Relaxed structures from a DFT study of the reaction N-Hf(NH2)2(NEtMe)* + NH3 → N-Hf(NH2)3* + HNEtMe (co-reactant's ligand exchange; following N-H* + Hf(NEtMe)4 → N-Hf(NEtMe)3* + HNEtMe and then N-Hf(NEtMe)3* + NH3 → N-Hf(NH2)(NEtMe)2* + HNEtMe and then N-Hf(NH2)(NEtMe)2* + NH3 → N-Hf(NH2)2(NEtMe)* + HNEtMe; the grafted Hf is bonded to one NH and one NH2 of the surface) on β-Si3N4(0001) with 6.0 NH2 and 6.0 NH per nm²

They can include metastable forms and reference structures, such as a clean host or a free molecule. Learned potentials proposed many of the starting structures, and made any amorphous part.

A slab (C6H62HfN72Si45), relaxed in r2SCAN+rVV10 with the first 60 atoms held:
186
Lattice="13.1581 0 0 -6.5791 11.3953 0 0 0 25" pbc="T T F"
H 10.907 0.976 6
H 6.859 1.361 6
H 1.971 1.461 6
H 4.328 4.775 6
H 0.28 5.159 6
H 8.55 5.26 6
H -2.251 8.573 6
H 6.859 8.958 6
H 1.971 9.058 6
H 4.546 1.866 6.36
H -0.657 2.727 6.36
H 9.268 3.005 6.359
H -2.033 5.664 6.36
H 5.922 6.525 6.36
H 2.69 6.803 6.359
H 4.546 9.463 6.36
H -0.657 10.323 6.36
H -3.89 10.602 6.359
N 8.772 0 7.197
Si 10.487 0.212 7.197
Si 7.731 1.378 7.197
Si 1.52 2.207 7.197
N -0.203 2.392 7.197
N 4.609 2.426 7.197
N 8.752 2.779 7.197
N 2.193 3.798 7.197
Si 3.908 4.011 7.197
Si 1.152 5.177 7.197
Si 8.099 6.006 7.197
N -1.97 6.225 7.197
N 6.376 6.19 7.197
N 2.173 6.577 7.197
N -4.386 7.597 7.197
Si -2.672 7.809 7.197
Si 7.731 8.975 7.197
Si 1.52 9.804 7.197
N -0.203 9.989 7.197
N 4.609 10.023 7.197
N -4.406 10.375 7.197
N 4.386 0 8.649
N 10.985 1.02 8.649
N 1.97 1.372 8.649
N 6.782 1.406 8.649
Si 5.059 1.591 8.649
Si -1.152 2.42 8.649
Si 9.251 3.586 8.649
N -2.193 3.798 8.649
N 4.406 4.818 8.649
N 0.203 5.205 8.649
N 8.549 5.171 8.649
Si -1.52 5.39 8.649
Si 5.427 6.218 8.649
Si 2.672 7.384 8.649
N 4.386 7.597 8.649
N -2.173 8.617 8.649
N 1.97 8.969 8.649
N 6.782 9.003 8.649
Si 5.059 9.188 8.649
Si -1.152 10.017 8.649
Si -3.908 11.183 8.649
Si 10.487 0.2 10.091
Si 7.734 1.387 10.101
Si 1.505 2.207 10.104
N -0.22 2.393 10.097
N 4.612 2.411 10.092
N 8.761 2.789 10.098
N 2.19 3.798 10.128
Si 3.91 3.997 10.101
Si 1.159 5.191 10.104
Si 8.085 6.01 10.101
N -1.961 6.214 10.095
N 6.359 6.186 10.096
N 2.179 6.594 10.1
N -4.385 7.598 10.125
Si -2.664 7.799 10.103
Si 7.741 8.987 10.1
Si 1.503 9.802 10.109
N -0.221 9.986 10.099
N 4.619 10.013 10.09
N -4.4 10.391 10.096
N 2.191 11.394 10.13
N 10.978 1.016 11.541
N 6.788 1.411 11.548
Si 9.25 3.609 11.55
Si 5.082 9.175 11.54
N 1.941 1.375 11.561
Si 5.067 1.582 11.553
Si -1.164 2.415 11.557
N -2.19 3.806 11.649
N 4.4 4.799 11.555
N 0.216 5.219 11.559
N 8.541 5.184 11.555
Si -1.501 5.392 11.555
Si 5.409 6.199 11.556
Si 2.66 7.408 11.566
N -2.171 8.598 11.559
N 1.955 8.983 11.566
N 6.798 9.005 11.551
Si -1.161 10.001 11.567
Si -3.918 11.197 11.561
N 4.384 7.594 11.652
N -2.197 11.39 11.654
N 4.538 2.449 12.925
N 8.738 2.734 12.923
N 6.416 6.2 12.938
N -2.014 6.256 12.938
N 4.581 10.056 12.91
N -4.42 10.322 12.941
Si 10.458 0.21 12.967
Si 7.694 1.381 13.025
Si 1.521 2.205 13.028
N -0.182 2.399 12.956
Si 3.879 4.021 13.016
Si 1.137 5.173 13.028
Si 8.111 6.01 13.014
N 2.159 6.541 12.953
Si -2.683 7.827 13.025
Si 7.714 8.957 13.024
N -0.158 9.996 12.954
Si 1.539 9.795 13.057
N 8.759 0.023 13.174
N 2.173 3.798 13.181
N 8.771 7.593 13.18
H 4.129 1.815 13.611
H -0.511 3.076 13.644
H 2.903 6.506 13.649
H 6.082 6.884 13.617
H 4.18 9.418 13.596
H -3.669 10.284 13.629
H -0.5 10.66 13.649
H -2.35 5.617 13.652
H 9.156 3.093 13.77
N 6.707 1.333 14.423
N 2.087 1.379 14.434
N 4.316 4.918 14.422
N 0.136 5.099 14.441
N -2.259 8.723 14.434
N 6.731 8.846 14.433
H 5.994 2.044 14.502
N 8.614 5.165 14.457
N 2.151 9.191 14.525
H 1.786 0.428 14.586
N 10.939 0.772 14.561
H 5.286 5.147 14.573
H -0.462 5.896 14.611
H -1.29 8.943 14.607
H 11.949 0.753 14.673
H 8.011 4.403 14.745
H 1.986 8.216 14.745
H 6.034 9.528 14.694
H 10.641 1.712 14.796
H 8.739 5.794 15.24
H 7.261 1.244 15.279
H 2.061 1.917 15.289
H 3.855 4.647 15.278
H 0.653 4.863 15.279
H -2.744 8.472 15.283
H 7.205 8.489 15.25
H 4.462 7.515 15.595
Hf 2.892 10.572 15.949
H 0.348 8.637 16.299
H 9.243 1.999 16.411
H -0.718 10.851 16.522
N 8.857 1.081 16.593
C 4.293 7.538 16.674
N 4.689 9.993 16.782
H 3.219 7.623 16.858
H 6.631 10.846 16.912
H 11.865 0.608 17.021
H 4.637 6.588 17.09
H 6.127 8.529 17.185
C 5.042 8.69 17.316
C 0.396 9.146 17.267
H -1.726 9.633 17.32
C 5.605 10.996 17.294
H 8.226 1.171 17.379
N 1.711 9.747 17.411
C -0.759 10.144 17.355
H 0.264 8.372 18.042
H -0.724 10.712 18.287
H 4.88 8.673 18.409
H 5.667 10.964 18.393
C 2.031 10.02 18.798
H 3.052 10.399 18.886
H 1.37 10.774 19.255
H 1.952 9.11 19.413

A slab (C3H56HfN72Si45), relaxed in r2SCAN+rVV10 with the first 60 atoms held:
177
Lattice="13.1581 0 0 -6.5791 11.3953 0 0 0 25" pbc="T T F"
H 10.907 0.976 6
H 6.859 1.361 6
H 1.971 1.461 6
H 4.328 4.775 6
H 0.28 5.159 6
H 8.55 5.26 6
H -2.251 8.573 6
H 6.859 8.958 6
H 1.971 9.058 6
H 4.546 1.866 6.36
H -0.657 2.727 6.36
H 9.268 3.005 6.359
H -2.033 5.664 6.36
H 5.922 6.525 6.36
H 2.69 6.803 6.359
H 4.546 9.463 6.36
H -0.657 10.323 6.36
H -3.89 10.602 6.359
N 8.772 0 7.197
Si 10.487 0.212 7.197
Si 7.731 1.378 7.197
Si 1.52 2.207 7.197
N -0.203 2.392 7.197
N 4.609 2.426 7.197
N 8.752 2.779 7.197
N 2.193 3.798 7.197
Si 3.908 4.011 7.197
Si 1.152 5.177 7.197
Si 8.099 6.006 7.197
N -1.97 6.225 7.197
N 6.376 6.19 7.197
N 2.173 6.577 7.197
N -4.386 7.597 7.197
Si -2.672 7.809 7.197
Si 7.731 8.975 7.197
Si 1.52 9.804 7.197
N -0.203 9.989 7.197
N 4.609 10.023 7.197
N -4.406 10.375 7.197
N 4.386 0 8.649
N 10.985 1.02 8.649
N 1.97 1.372 8.649
N 6.782 1.406 8.649
Si 5.059 1.591 8.649
Si -1.152 2.42 8.649
Si 9.251 3.586 8.649
N -2.193 3.798 8.649
N 4.406 4.818 8.649
N 0.203 5.205 8.649
N 8.549 5.171 8.649
Si -1.52 5.39 8.649
Si 5.427 6.218 8.649
Si 2.672 7.384 8.649
N 4.386 7.597 8.649
N -2.173 8.617 8.649
N 1.97 8.969 8.649
N 6.782 9.003 8.649
Si 5.059 9.188 8.649
Si -1.152 10.017 8.649
Si -3.908 11.183 8.649
Si 10.487 0.2 10.092
Si 7.733 1.386 10.102
Si 1.505 2.207 10.104
N -0.22 2.392 10.098
N 4.614 2.412 10.093
N 8.761 2.788 10.098
N 2.191 3.797 10.129
Si 3.911 3.998 10.101
Si 1.16 5.191 10.103
Si 8.086 6.009 10.1
N -1.961 6.214 10.094
N 6.359 6.187 10.096
N 2.18 6.594 10.1
N -4.385 7.597 10.125
Si -2.665 7.799 10.102
Si 7.741 8.986 10.1
Si 1.503 9.801 10.108
N -0.221 9.987 10.098
N 4.62 10.014 10.092
N -4.4 10.39 10.096
N 2.191 11.394 10.133
N 10.975 1.019 11.543
N 6.788 1.406 11.549
Si 9.251 3.606 11.549
Si 5.084 9.179 11.544
N 1.94 1.374 11.562
Si 5.067 1.583 11.554
Si -1.164 2.416 11.557
N -2.19 3.806 11.648
N 4.399 4.803 11.555
N 0.217 5.217 11.558
N 8.544 5.182 11.553
Si -1.5 5.391 11.554
Si 5.41 6.203 11.555
Si 2.662 7.408 11.565
N -2.17 8.598 11.558
N 1.956 8.983 11.563
N 6.799 9.004 11.552
Si -1.162 10.003 11.564
Si -3.92 11.196 11.562
N 4.386 7.598 11.654
N -2.2 11.391 11.655
N 4.536 2.454 12.924
N 8.739 2.73 12.922
N 6.418 6.197 12.936
N -2.009 6.255 12.938
N 2.162 6.538 12.95
N -0.159 10 12.948
N 4.59 10.066 12.916
N -4.423 10.32 12.944
Si 10.459 0.216 12.972
Si 7.691 1.38 13.029
Si 1.521 2.205 13.027
N -0.182 2.397 12.958
Si 3.878 4.027 13.016
Si 1.137 5.172 13.027
Si 8.112 6.009 13.011
Si -2.679 7.826 13.024
Si 7.714 8.95 13.027
Si 1.535 9.788 13.054
N 8.759 0.018 13.196
N 2.173 3.799 13.182
N -4.38 7.59 13.175
H 4.127 1.819 13.609
H -0.512 3.074 13.644
H 2.907 6.502 13.645
H 6.089 6.887 13.613
H 4.209 9.425 13.61
H -3.668 10.281 13.628
H -0.499 10.666 13.643
H -2.344 5.615 13.652
H 9.12 3.123 13.771
N 6.695 1.337 14.417
N 2.089 1.379 14.433
N 4.314 4.927 14.425
N 0.138 5.101 14.443
N -2.251 8.721 14.434
N 6.741 8.808 14.433
H 5.983 2.048 14.49
N 8.608 5.16 14.456
N 2.138 9.166 14.513
H 1.796 0.425 14.579
N 10.912 0.805 14.57
H 5.288 5.152 14.562
H -0.456 5.902 14.605
H -1.279 8.937 14.602
H 11.921 0.835 14.693
H 1.999 8.183 14.705
H 6.007 9.434 14.734
H 10.565 1.733 14.786
H 7.984 4.419 14.755
H 8.759 5.789 15.234
H 7.204 8.405 15.235
H 7.231 1.226 15.282
H 2.066 1.916 15.288
H 3.88 4.614 15.282
H 0.672 4.894 15.278
H -2.736 8.471 15.283
Hf 2.898 10.571 15.907
H 0.463 8.555 16.373
H 9.146 1.931 16.543
N 8.739 1.007 16.621
N 4.786 10.067 16.554
H 5.591 10.679 16.578
H 2.254 6.865 16.679
H 4.954 9.297 17.188
C 0.975 8.489 17.337
H 8.104 1.027 17.409
N 1.973 9.542 17.416
H 0.761 6.329 17.477
C 1.555 7.081 17.492
H 0.209 8.646 18.114
H 2.094 6.974 18.435
C 2.346 9.833 18.788
H 3.065 10.654 18.823
H 2.81 8.972 19.293
H 1.471 10.129 19.388

A slab (C3H56HfN72Si45), relaxed in r2SCAN+rVV10 with the first 60 atoms held:
177
Lattice="13.1581 0 0 -6.5791 11.3953 0 0 0 25" pbc="T T F"
H 10.907 0.976 6
H 6.859 1.361 6
H 1.971 1.461 6
H 4.328 4.775 6
H 0.28 5.159 6
H 8.55 5.26 6
H -2.251 8.573 6
H 6.859 8.958 6
H 1.971 9.058 6
H 4.546 1.866 6.36
H -0.657 2.727 6.36
H 9.268 3.005 6.359
H -2.033 5.664 6.36
H 5.922 6.525 6.36
H 2.69 6.803 6.359
H 4.546 9.463 6.36
H -0.657 10.323 6.36
H -3.89 10.602 6.359
N 8.772 0 7.197
Si 10.487 0.212 7.197
Si 7.731 1.378 7.197
Si 1.52 2.207 7.197
N -0.203 2.392 7.197
N 4.609 2.426 7.197
N 8.752 2.779 7.197
N 2.193 3.798 7.197
Si 3.908 4.011 7.197
Si 1.152 5.177 7.197
Si 8.099 6.006 7.197
N -1.97 6.225 7.197
N 6.376 6.19 7.197
N 2.173 6.577 7.197
N -4.386 7.597 7.197
Si -2.672 7.809 7.197
Si 7.731 8.975 7.197
Si 1.52 9.804 7.197
N -0.203 9.989 7.197
N 4.609 10.023 7.197
N -4.406 10.375 7.197
N 4.386 0 8.649
N 10.985 1.02 8.649
N 1.97 1.372 8.649
N 6.782 1.406 8.649
Si 5.059 1.591 8.649
Si -1.152 2.42 8.649
Si 9.251 3.586 8.649
N -2.193 3.798 8.649
N 4.406 4.818 8.649
N 0.203 5.205 8.649
N 8.549 5.171 8.649
Si -1.52 5.39 8.649
Si 5.427 6.218 8.649
Si 2.672 7.384 8.649
N 4.386 7.597 8.649
N -2.173 8.617 8.649
N 1.97 8.969 8.649
N 6.782 9.003 8.649
Si 5.059 9.188 8.649
Si -1.152 10.017 8.649
Si -3.908 11.183 8.649
Si 10.487 0.199 10.09
Si 7.733 1.387 10.102
Si 1.506 2.207 10.103
N -0.22 2.393 10.096
N 4.615 2.412 10.093
N 8.76 2.788 10.098
N 2.191 3.798 10.129
Si 3.911 3.998 10.101
Si 1.16 5.191 10.104
Si 8.086 6.009 10.1
N -1.961 6.214 10.094
N 6.359 6.187 10.096
N 2.179 6.595 10.1
N -4.385 7.597 10.125
Si -2.665 7.799 10.102
Si 7.741 8.986 10.101
Si 1.503 9.801 10.109
N -0.221 9.987 10.097
N 4.62 10.013 10.091
N -4.4 10.39 10.095
N 2.191 11.394 10.136
N 10.975 1.02 11.539
Si 5.083 9.178 11.544
N 1.941 1.374 11.56
N 6.789 1.405 11.551
Si 5.067 1.582 11.554
Si -1.163 2.417 11.555
Si 9.25 3.606 11.55
N -2.191 3.806 11.648
N 4.399 4.803 11.555
N 0.216 5.217 11.558
N 8.542 5.182 11.554
Si -1.501 5.392 11.554
Si 5.41 6.203 11.555
Si 2.661 7.408 11.567
N -2.17 8.598 11.557
N 1.957 8.985 11.566
N 6.798 9.004 11.553
Si -1.162 10.003 11.564
Si -3.92 11.196 11.562
N 4.385 7.598 11.654
N -2.2 11.39 11.654
N 4.533 2.452 12.923
N 8.738 2.729 12.923
N 6.417 6.197 12.937
N -2.01 6.256 12.938
N -0.158 10.003 12.946
N 4.589 10.067 12.915
N -4.424 10.321 12.943
Si 10.465 0.219 12.969
Si 7.691 1.379 13.033
Si 1.522 2.206 13.025
N -0.18 2.399 12.952
Si 3.878 4.027 13.016
Si 1.135 5.172 13.027
Si 8.112 6.01 13.012
N 2.158 6.539 12.951
Si -2.68 7.827 13.023
Si 7.712 8.952 13.029
Si 1.535 9.787 13.059
N 8.765 0.019 13.214
N 2.173 3.799 13.182
N -4.382 7.591 13.175
H 4.119 1.818 13.606
H -0.509 3.077 13.639
H -2.351 5.616 13.649
H 6.085 6.885 13.614
H 4.217 9.43 13.618
H -3.67 10.283 13.629
H -0.502 10.661 13.646
H 2.898 6.511 13.651
H 9.134 3.109 13.772
N 6.69 1.337 14.419
N 2.088 1.379 14.431
N 4.318 4.925 14.424
N 0.132 5.093 14.44
N -2.253 8.722 14.432
N 6.741 8.815 14.437
H 5.971 2.044 14.473
N 8.613 5.163 14.455
N 2.129 9.182 14.527
H 1.795 0.424 14.577
N 10.942 0.818 14.554
H 5.293 5.146 14.559
H -0.464 5.892 14.608
H -1.284 8.935 14.613
H 11.951 0.802 14.672
H 6.012 9.444 14.744
H 10.642 1.764 14.76
H 8.001 4.414 14.757
H 1.983 8.208 14.755
H 8.766 5.791 15.234
H 7.199 8.395 15.233
H 7.246 1.282 15.279
H 2.065 1.915 15.287
H 3.886 4.61 15.282
H 0.655 4.867 15.277
H -2.75 8.488 15.279
Hf 2.869 10.649 15.871
H 9.23 2.056 16.406
H 0.534 8.496 16.397
N 8.806 1.148 16.545
N 4.721 10.066 16.551
H -0.731 10.607 16.605
H 5.522 10.672 16.663
H 4.841 9.267 17.16
C 0.573 9.041 17.344
H 8.202 1.224 17.355
N 1.82 9.784 17.406
H -1.583 9.306 17.457
C -0.676 9.917 17.452
H 0.556 8.289 18.15
H -0.674 10.507 18.371
C 2.159 10.152 18.768
H 3.13 10.649 18.797
H 1.43 10.84 19.224
H 2.213 9.264 19.417

A slab (C3H56HfN72Si45), relaxed in r2SCAN+rVV10 with the first 60 atoms held:
177
Lattice="13.1581 0 0 -6.5791 11.3953 0 0 0 25" pbc="T T F"
H 10.907 0.976 6
H 6.859 1.361 6
H 1.971 1.461 6
H 4.328 4.775 6
H 0.28 5.159 6
H 8.55 5.26 6
H -2.251 8.573 6
H 6.859 8.958 6
H 1.971 9.058 6
H 4.546 1.866 6.36
H -0.657 2.727 6.36
H 9.268 3.005 6.359
H -2.033 5.664 6.36
H 5.922 6.525 6.36
H 2.69 6.803 6.359
H 4.546 9.463 6.36
H -0.657 10.323 6.36
H -3.89 10.602 6.359
N 8.772 0 7.197
Si 10.487 0.212 7.197
Si 7.731 1.378 7.197
Si 1.52 2.207 7.197
N -0.203 2.392 7.197
N 4.609 2.426 7.197
N 8.752 2.779 7.197
N 2.193 3.798 7.197
Si 3.908 4.011 7.197
Si 1.152 5.177 7.197
Si 8.099 6.006 7.197
N -1.97 6.225 7.197
N 6.376 6.19 7.197
N 2.173 6.577 7.197
N -4.386 7.597 7.197
Si -2.672 7.809 7.197
Si 7.731 8.975 7.197
Si 1.52 9.804 7.197
N -0.203 9.989 7.197
N 4.609 10.023 7.197
N -4.406 10.375 7.197
N 4.386 0 8.649
N 10.985 1.02 8.649
N 1.97 1.372 8.649
N 6.782 1.406 8.649
Si 5.059 1.591 8.649
Si -1.152 2.42 8.649
Si 9.251 3.586 8.649
N -2.193 3.798 8.649
N 4.406 4.818 8.649
N 0.203 5.205 8.649
N 8.549 5.171 8.649
Si -1.52 5.39 8.649
Si 5.427 6.218 8.649
Si 2.672 7.384 8.649
N 4.386 7.597 8.649
N -2.173 8.617 8.649
N 1.97 8.969 8.649
N 6.782 9.003 8.649
Si 5.059 9.188 8.649
Si -1.152 10.017 8.649
Si -3.908 11.183 8.649
Si 10.487 0.199 10.092
Si 7.735 1.387 10.101
Si 1.505 2.207 10.104
N -0.22 2.392 10.097
N 4.611 2.411 10.091
N 8.761 2.789 10.098
N 2.19 3.798 10.129
Si 3.91 3.997 10.1
Si 1.159 5.191 10.104
Si 8.085 6.01 10.1
N -1.961 6.213 10.095
N 6.359 6.187 10.096
N 2.178 6.596 10.101
N -4.385 7.598 10.125
Si -2.664 7.799 10.103
Si 7.741 8.987 10.099
Si 1.504 9.801 10.11
N -0.221 9.985 10.099
N 4.619 10.012 10.09
N -4.399 10.39 10.095
N 2.191 11.394 10.127
N 10.979 1.013 11.544
N 6.787 1.414 11.546
Si 9.25 3.608 11.549
Si 5.082 9.173 11.54
N 1.942 1.375 11.56
Si 5.068 1.583 11.552
Si -1.164 2.413 11.558
N -2.191 3.804 11.649
N 4.4 4.799 11.555
N 0.216 5.217 11.558
N 8.542 5.184 11.554
Si -1.501 5.39 11.555
Si 5.408 6.199 11.555
Si 2.658 7.408 11.568
N -2.17 8.597 11.559
N 1.955 8.984 11.57
N 6.798 9.006 11.551
Si -1.16 10.001 11.566
Si -3.916 11.198 11.559
N 4.383 7.593 11.653
N -2.196 11.39 11.652
N 4.539 2.449 12.924
N 8.734 2.737 12.924
N 6.416 6.202 12.937
N -2.015 6.254 12.938
N 4.579 10.052 12.912
N -4.416 10.322 12.939
Si 10.456 0.206 12.97
Si 7.694 1.381 13.023
Si 1.521 2.203 13.027
N -0.182 2.393 12.957
Si 3.879 4.021 13.016
Si 1.136 5.17 13.028
Si 8.111 6.011 13.013
N 2.155 6.542 12.954
Si -2.682 7.826 13.024
Si 7.717 8.958 13.022
N -0.16 9.997 12.954
Si 1.537 9.8 13.062
N 8.758 0.026 13.159
N 2.173 3.797 13.181
N 8.772 7.594 13.181
H 4.133 1.815 13.612
H -0.514 3.067 13.646
H -2.356 5.615 13.65
H 6.082 6.886 13.616
H 4.183 9.412 13.598
H -3.666 10.285 13.628
H -0.502 10.665 13.645
H 2.894 6.515 13.655
H 9.166 3.088 13.767
N 6.704 1.324 14.418
N 2.088 1.377 14.434
N 4.316 4.916 14.422
N 0.133 5.093 14.44
N -2.251 8.72 14.435
N 6.737 8.853 14.431
H 5.996 2.038 14.511
N 8.611 5.166 14.457
N 2.136 9.202 14.541
H 1.784 0.426 14.582
N 10.933 0.753 14.571
H 5.286 5.146 14.573
H -0.467 5.889 14.606
H -1.278 8.932 14.597
H 11.943 0.752 14.684
H 8.011 4.399 14.736
H 6.042 9.54 14.689
H 10.616 1.682 14.824
H 1.946 8.235 14.775
H 8.721 5.795 15.243
H 7.209 8.499 15.25
H 7.24 1.192 15.277
H 2.055 1.915 15.289
H 3.854 4.649 15.278
H 0.651 4.863 15.277
H -2.726 8.453 15.285
H 4.591 7.534 15.55
Hf 2.916 10.536 15.993
H 9.17 1.97 16.356
N 8.852 1.041 16.596
C 4.409 7.517 16.626
H 3.332 7.556 16.8
N 4.722 9.981 16.807
H 6.642 10.881 16.91
H 4.785 6.568 17.018
H 11.85 0.605 17.067
H 6.2 8.555 17.196
C 5.108 8.676 17.311
C 5.623 10.998 17.317
H 8.251 1.12 17.405
H 0.868 9.315 17.36
N 1.82 9.64 17.466
H 4.927 8.625 18.4
H 2.064 9.603 18.447
H 5.708 10.95 18.414

A slab (C3H56HfN72Si45), relaxed in r2SCAN+rVV10 with the first 60 atoms held:
177
Lattice="13.1581 0 0 -6.5791 11.3953 0 0 0 25" pbc="T T F"
H 10.907 0.976 6
H 6.859 1.361 6
H 1.971 1.461 6
H 4.328 4.775 6
H 0.28 5.159 6
H 8.55 5.26 6
H -2.251 8.573 6
H 6.859 8.958 6
H 1.971 9.058 6
H 4.546 1.866 6.36
H -0.657 2.727 6.36
H 9.268 3.005 6.359
H -2.033 5.664 6.36
H 5.922 6.525 6.36
H 2.69 6.803 6.359
H 4.546 9.463 6.36
H -0.657 10.323 6.36
H -3.89 10.602 6.359
N 8.772 0 7.197
Si 10.487 0.212 7.197
Si 7.731 1.378 7.197
Si 1.52 2.207 7.197
N -0.203 2.392 7.197
N 4.609 2.426 7.197
N 8.752 2.779 7.197
N 2.193 3.798 7.197
Si 3.908 4.011 7.197
Si 1.152 5.177 7.197
Si 8.099 6.006 7.197
N -1.97 6.225 7.197
N 6.376 6.19 7.197
N 2.173 6.577 7.197
N -4.386 7.597 7.197
Si -2.672 7.809 7.197
Si 7.731 8.975 7.197
Si 1.52 9.804 7.197
N -0.203 9.989 7.197
N 4.609 10.023 7.197
N -4.406 10.375 7.197
N 4.386 0 8.649
N 10.985 1.02 8.649
N 1.97 1.372 8.649
N 6.782 1.406 8.649
Si 5.059 1.591 8.649
Si -1.152 2.42 8.649
Si 9.251 3.586 8.649
N -2.193 3.798 8.649
N 4.406 4.818 8.649
N 0.203 5.205 8.649
N 8.549 5.171 8.649
Si -1.52 5.39 8.649
Si 5.427 6.218 8.649
Si 2.672 7.384 8.649
N 4.386 7.597 8.649
N -2.173 8.617 8.649
N 1.97 8.969 8.649
N 6.782 9.003 8.649
Si 5.059 9.188 8.649
Si -1.152 10.017 8.649
Si -3.908 11.183 8.649
Si 10.487 0.199 10.091
Si 7.733 1.387 10.102
Si 1.506 2.207 10.104
N -0.22 2.393 10.096
N 4.614 2.412 10.092
N 8.761 2.788 10.098
N 2.191 3.798 10.129
Si 3.911 3.997 10.101
Si 1.16 5.191 10.104
Si 8.086 6.009 10.101
N -1.962 6.214 10.094
N 6.359 6.186 10.096
N 2.18 6.595 10.1
N -4.385 7.597 10.125
Si -2.665 7.799 10.102
Si 7.741 8.986 10.101
Si 1.503 9.801 10.109
N -0.221 9.987 10.098
N 4.62 10.014 10.091
N -4.401 10.39 10.095
N 2.191 11.394 10.135
N 10.975 1.019 11.539
Si 5.083 9.178 11.544
N 1.94 1.374 11.561
N 6.788 1.406 11.55
Si 5.067 1.582 11.554
Si -1.164 2.417 11.556
Si 9.25 3.606 11.55
N -2.191 3.806 11.647
N 4.4 4.803 11.555
N 0.217 5.218 11.557
N 8.543 5.182 11.554
Si -1.501 5.392 11.554
Si 5.41 6.202 11.555
Si 2.662 7.409 11.566
N -2.17 8.598 11.557
N 1.956 8.984 11.566
N 6.798 9.005 11.553
Si -1.162 10.003 11.564
Si -3.92 11.196 11.562
N 4.385 7.597 11.653
N -2.2 11.39 11.654
N 4.532 2.452 12.922
N 8.739 2.729 12.923
N 6.418 6.197 12.937
N -2.01 6.256 12.937
N -0.158 10.002 12.947
N 4.586 10.065 12.915
N -4.422 10.32 12.943
Si 10.463 0.218 12.969
Si 7.691 1.38 13.032
Si 1.521 2.206 13.026
N -0.181 2.4 12.954
Si 3.878 4.027 13.016
Si 1.136 5.173 13.027
Si 8.112 6.009 13.012
N 2.16 6.54 12.951
Si -2.68 7.827 13.024
Si 7.713 8.951 13.028
Si 1.535 9.787 13.06
N 8.763 0.02 13.21
N 2.172 3.8 13.182
N -4.382 7.591 13.176
H 4.118 1.818 13.605
H -0.511 3.078 13.64
H 2.902 6.509 13.649
H 6.086 6.884 13.615
H 4.203 9.428 13.612
H -3.668 10.28 13.627
H -0.502 10.661 13.646
H -2.342 5.617 13.652
H 9.133 3.109 13.772
N 6.688 1.336 14.417
N 2.088 1.378 14.431
N 4.317 4.925 14.424
N 0.134 5.099 14.44
N -2.253 8.722 14.433
N 6.739 8.817 14.435
H 5.969 2.042 14.471
N 8.613 5.162 14.456
N 2.133 9.181 14.526
H 1.798 0.421 14.572
N 10.938 0.81 14.557
H 5.292 5.144 14.56
H -0.46 5.899 14.61
H -1.282 8.933 14.613
H 11.947 0.809 14.673
H 1.995 8.204 14.747
H 6.003 9.443 14.728
H 10.621 1.749 14.772
H 8 4.414 14.757
H 8.764 5.791 15.234
H 7.195 8.411 15.239
H 7.24 1.277 15.278
H 2.062 1.91 15.289
H 3.883 4.612 15.281
H 0.655 4.866 15.276
H -2.746 8.483 15.28
Hf 2.872 10.637 15.884
H 9.221 2.044 16.423
H 0.57 8.454 16.403
N 8.797 1.133 16.551
N 4.723 10.069 16.572
H -0.739 10.538 16.646
H 5.541 10.659 16.631
H 4.85 9.285 17.199
H 8.191 1.201 17.36
C 0.603 8.989 17.355
N 1.833 9.761 17.417
H -1.558 9.202 17.475
C -0.666 9.835 17.48
H 0.609 8.229 18.153
H -0.677 10.407 18.409
C 2.164 10.132 18.78
H 3.118 10.662 18.81
H 1.414 10.793 19.241
H 2.25 9.243 19.425
